Computed properties of AgSnSb (Pbca)

AgSnSb was built from AuSnSb (Pbca; itself a constructed crystal) by replacing Au by Ag.

The geometry is from PBEsol (VASP, 450 eV cutoff) under symmetry constraints. Values from the machine-learned potential PET-MAD-S 1.6 follow a separate relaxation.

Computing times, on virtual CPUs of a shared Intel Xeon server
Method | k-points | One run
PBEsol (VASP) | 5×5×2 | 2.7 min on 8 CPUs
r2SCAN (VASP) | 5×5×2 | 3.2 min on 12 CPUs
PET-MAD-S 1.6 | n/a | under 1 s on 1 CPU
One run is the wall time to compute the 24-atom cell from scratch, at fixed geometry with those k-points, plus any analysis of its bands, orbitals and charges, which differs between methods.

An atom moved by 1.0 Å as the cell relaxed, so its bonds may not be those that it was built with. The cell's proportions changed by 33% as it relaxed. The density of states is a broadened average over interpolated bands, and can be 20% or more from the value at the Fermi level itself. A review of the runs doubts the density of states and formation energy from PBEsol (VASP) and r2SCAN (VASP), as the k-mesh, or the interpolation on it, may be too coarse.

The crystal is orthorhombic, Pbca (No. 61), with a = 7.241 Å, b = 7.440 Å, c = 10.905 Å. Its sites are Sn 8c (0.144, 0.431, 0.3824); Sb 8c (0.361, 0.146, 0.1326); Ag 8c (0.001, 0.288, 0.1265).

Property | Method and value
Formation energy (eV/atom) | PBEsol gives 0.045, PET-MAD-S 1.6 gives 0.124
Volume per atom (Å³) | PBEsol gives 24.48, PET-MAD-S 1.6 gives 25.19
Bulk modulus (GPa) | PET-MAD-S 1.6 gives 64
Density of states within 0.4 eV of E_F (states/eV per atom) | PBEsol gives 0.40

It has no band gap in PBEsol. With 6×6×3 k-points in place of 5×5×2, PBEsol gives a density of states within 0.4 eV of E_F of 0.45 states/eV per atom.

At 0 K, PET-MAD-S 1.6 finds no imaginary vibration at the zone centre. In PBEsol it is unstable against its elements.